Relaxed surfaces of BaLa2O2 (I4/mmm)

Miller indices refer to the conventional cell with roughly a = 4.2 Å, c = 18.9 Å. A slab's termination, or an adsorbate's site, needn't be the most stable one. Unless it was free, the lattice is the bulk crystal's, which may come from another functional.

A (001) slab (2 Ba, 4 La and 4 O atoms, net moment 0.1 μB), relaxed in r2SCAN with the first 4 atoms held:
10
Lattice="4.2298 0 0 0 4.2298 0 0 0 31.1498" pbc="T T F"
O 2.115 0 12.644
O 0 2.115 12.644
La 2.115 2.115 13.763
Ba 0 0 17.387
Ba 2.115 2.115 7.805
La 0 0 11.502
La 2.115 2.115 21.023
O 2.115 0 22.131
O 0 2.115 22.131
La 0 0 23.256

A (001) slab (4 Ba, 8 La and 8 O atoms, net moment 1.9 μB), relaxed in r2SCAN:
20
Lattice="4.2298 0 0 0 8.4597 0 0 0 34.7742" pbc="T T F"
Ba 2.115 2.115 8.051
La 0 0.072 11.511
La 0 4.157 11.511
O 0 6.345 12.507
O 2.115 0.006 12.634
O 2.115 4.224 12.634
O 0 2.115 12.725
La 2.115 6.345 13.689
La 2.115 2.115 13.799
Ba 0 0 17.387
Ba 0 4.23 17.387
La 2.115 6.345 20.975
La 2.115 2.115 21.085
O 0 6.345 22.049
O 2.115 4.236 22.14
O 2.115 8.454 22.14
O 0 2.115 22.267
La 0 4.302 23.263
La 0 8.387 23.263
Ba 2.115 6.345 26.723

A (105) slab (8 Ba, 16 La and 16 O atoms), relaxed in r2SCAN:
40
Lattice="4.2298 0 0 0 28.4132 0 0 0 27.0987" pbc="T T F"
Ba 2.115 4.792 7.878
O 0 11.003 8.836
O 2.115 25.174 8.896
La 0 8.698 9.206
La 2.115 22.904 9.301
La 2.115 11.699 9.468
La 0 25.893 9.568
O 2.115 9.404 9.987
O 0 23.616 10.065
Ba 0 15.855 10.598
Ba 2.115 1.627 10.732
O 0 7.888 11.41
O 2.115 22.131 11.478
La 0 5.559 12.003
La 2.115 19.778 12.023
La 2.115 8.645 12.288
La 0 22.869 12.387
O 2.115 6.341 12.83
O 0 20.526 12.838
Ba 2.115 26.898 13.546
Ba 0 12.66 13.554
O 0 4.803 14.271
O 2.115 19.031 14.263
La 2.115 16.688 14.714
La 0 2.499 14.813
La 2.115 5.585 15.098
La 0 19.779 15.078
O 0 17.426 15.623
O 2.115 3.257 15.691
Ba 0 9.517 16.369
Ba 2.115 23.702 16.503
O 2.115 15.941 17.036
O 0 1.74 17.113
La 2.115 13.664 17.533
La 0 27.858 17.632
La 0 16.653 17.8
La 2.115 2.446 17.895
O 0 14.383 18.205
O 2.115 0.141 18.264
Ba 0 6.352 19.224

A (103) slab (6 Ba, 12 La and 12 O atoms), relaxed in r2SCAN:
30
Lattice="4.2298 0 0 0 22.8264 0 0 0 24.59" pbc="T T F"
O 2.115 3.925 8.131
O 0 15.338 8.131
La 0 4.767 8.565
La 2.115 16.18 8.565
Ba 2.115 9.006 8.703
Ba 0 20.419 8.703
La 2.115 1.803 9.083
La 0 13.217 9.083
O 0 2.688 9.658
O 2.115 14.101 9.658
O 2.115 1.59 11.421
O 0 13.003 11.421
La 0 2.539 12.078
La 2.115 13.953 12.078
Ba 2.115 6.71 12.295
Ba 0 18.124 12.295
La 0 10.881 12.512
La 2.115 22.294 12.512
O 0 0.417 13.169
O 2.115 11.83 13.169
O 0 10.733 14.932
O 2.115 22.146 14.932
La 0 0.204 15.507
La 2.115 11.617 15.507
Ba 2.115 4.415 15.887
Ba 0 15.828 15.887
La 0 8.654 16.025
La 2.115 20.067 16.025
O 2.115 9.496 16.459
O 0 20.909 16.459
